Relaxed surfaces of V3Cr2 (I4/mmm)

Miller indices refer to the conventional cell with roughly a = 2.9 Å, c = 14.7 Å. A slab's termination, or an adsorbate's site, needn't be the most stable one. Unless it was free, the lattice is the bulk crystal's, which may come from another functional.

A (105) slab (10 Cr and 15 V atoms), relaxed in RPBE:
25
Lattice="2.9502 0 0 -1.4751 10.4414 0 0 0 22.9995" pbc="T T F"
V 0 2.002 7.327
Cr 1.475 0.04 7.442
V 1.475 4.288 7.389
Cr 0 6.254 7.398
V 1.475 8.3 7.424
V 1.475 2.142 9.421
Cr 0 4.198 9.391
V 1.475 6.254 9.441
Cr 0 8.334 9.4
V 1.475 10.425 9.382
V 1.475 0.057 11.533
Cr 0 2.113 11.48
V 1.475 4.19 11.5
Cr 0 6.266 11.52
V 1.475 8.322 11.466
Cr 0 0.045 13.6
V 1.475 2.125 13.558
Cr 0 4.181 13.608
V 1.475 6.237 13.579
V 0 8.395 13.617
V 1.475 0.079 15.576
Cr 0 2.125 15.601
V 1.475 4.091 15.61
Cr 1.475 8.339 15.557
V 0 6.377 15.672

A (105) slab with H added as an adsorbate (30 Cr, 1 H and 45 V atoms), relaxed in RPBE with the first 45 atoms held:
76
Lattice="8.8507 0 0 -1.4751 10.4414 0 0 0 22.9995" pbc="T T F"
V 0 2.002 6.077
V 2.95 2.002 6.077
V 5.9 2.002 6.077
V 1.475 4.288 6.139
V 4.425 4.288 6.139
V 7.376 4.288 6.139
Cr 0 6.254 6.148
Cr 2.95 6.254 6.148
Cr 5.9 6.254 6.148
Cr 1.475 0.04 6.192
Cr 4.425 0.04 6.192
Cr 7.376 0.04 6.192
V 1.475 8.3 6.174
V 4.425 8.3 6.174
V 7.376 8.3 6.174
Cr 0 4.198 8.141
Cr 2.95 4.198 8.141
Cr 5.9 4.198 8.141
Cr 0 8.334 8.15
Cr 2.95 8.334 8.15
Cr 5.9 8.334 8.15
V 1.475 10.425 8.132
V 4.425 10.425 8.132
V 7.376 10.425 8.132
V 1.475 2.142 8.171
V 4.425 2.142 8.171
V 7.376 2.142 8.171
V 1.475 6.254 8.191
V 4.425 6.254 8.191
V 7.376 6.254 8.191
Cr 0 2.113 10.23
Cr 2.95 2.113 10.23
Cr 5.9 2.113 10.23
V 1.475 4.19 10.25
V 4.425 4.19 10.25
V 7.376 4.19 10.25
V 1.475 8.322 10.216
V 4.425 8.322 10.216
V 7.376 8.322 10.216
V 1.475 0.057 10.283
V 4.425 0.057 10.283
V 7.376 0.057 10.283
Cr 0 6.266 10.27
Cr 2.95 6.266 10.27
Cr 5.9 6.266 10.27
V 1.475 2.133 12.302
V 4.426 2.137 12.306
V 7.376 2.133 12.308
Cr 5.899 4.182 12.349
V 1.474 6.235 12.343
V 4.427 6.222 12.318
V 7.371 6.222 12.318
Cr 0 0.041 12.357
Cr 5.901 0.041 12.356
Cr 2.951 0.051 12.357
Cr 0 4.187 12.364
Cr 2.949 4.187 12.363
V 0.003 8.388 12.374
V 2.948 8.388 12.376
V 5.901 8.372 12.366
V 1.473 0.089 14.307
V 4.431 0.087 14.308
V 7.371 0.07 14.307
Cr 5.902 2.137 14.348
Cr 4.424 8.302 14.295
Cr 7.376 8.3 14.294
Cr 1.474 8.365 14.329
Cr -0.002 2.139 14.352
Cr 2.952 2.143 14.356
V 1.476 4.06 14.368
V 4.423 4.093 14.373
V 7.375 4.09 14.374
V 5.899 6.344 14.431
V -0.006 6.395 14.461
V 2.952 6.39 14.46
H 1.475 6.999 15.527

A (105) slab with H added as an adsorbate (30 Cr, 1 H and 45 V atoms), relaxed in RPBE with the first 45 atoms held:
76
Lattice="8.8507 0 0 -1.4751 10.4414 0 0 0 22.9995" pbc="T T F"
V 0 2.002 6.077
V 2.95 2.002 6.077
V 5.9 2.002 6.077
V 1.475 4.288 6.139
V 4.425 4.288 6.139
V 7.376 4.288 6.139
Cr 0 6.254 6.148
Cr 2.95 6.254 6.148
Cr 5.9 6.254 6.148
Cr 1.475 0.04 6.192
Cr 4.425 0.04 6.192
Cr 7.376 0.04 6.192
V 1.475 8.3 6.174
V 4.425 8.3 6.174
V 7.376 8.3 6.174
Cr 0 4.198 8.141
Cr 2.95 4.198 8.141
Cr 5.9 4.198 8.141
Cr 0 8.334 8.15
Cr 2.95 8.334 8.15
Cr 5.9 8.334 8.15
V 1.475 10.425 8.132
V 4.425 10.425 8.132
V 7.376 10.425 8.132
V 1.475 2.142 8.171
V 4.425 2.142 8.171
V 7.376 2.142 8.171
V 1.475 6.254 8.191
V 4.425 6.254 8.191
V 7.376 6.254 8.191
Cr 0 2.113 10.23
Cr 2.95 2.113 10.23
Cr 5.9 2.113 10.23
V 1.475 4.19 10.25
V 4.425 4.19 10.25
V 7.376 4.19 10.25
V 1.475 8.322 10.216
V 4.425 8.322 10.216
V 7.376 8.322 10.216
V 1.475 0.057 10.283
V 4.425 0.057 10.283
V 7.376 0.057 10.283
Cr 0 6.266 10.27
Cr 2.95 6.266 10.27
Cr 5.9 6.266 10.27
Cr 2.951 0.037 12.342
Cr 5.896 0.034 12.344
V 1.473 2.123 12.314
V 4.425 2.116 12.305
V 7.377 2.12 12.313
V 1.475 6.246 12.329
V 4.424 6.242 12.33
V 7.375 6.239 12.328
Cr -0.002 0.035 12.364
Cr 0.001 4.188 12.364
Cr 2.95 4.179 12.363
Cr 5.901 4.176 12.362
V -0.001 8.397 12.371
V 2.949 8.4 12.36
V 5.899 8.395 12.372
V 4.422 0.065 14.323
Cr -0.004 2.13 14.348
Cr 2.95 2.117 14.348
Cr 5.899 2.115 14.347
Cr 4.425 8.347 14.317
Cr 7.372 8.291 14.314
Cr 1.472 8.352 14.313
V 1.467 0.068 14.363
V 7.379 0.065 14.365
V 1.476 4.108 14.352
V 4.422 4.07 14.355
V 7.373 4.1 14.352
V 0.004 6.38 14.424
V 2.953 6.4 14.418
V 5.89 6.378 14.422
H -0.002 0.686 15.441
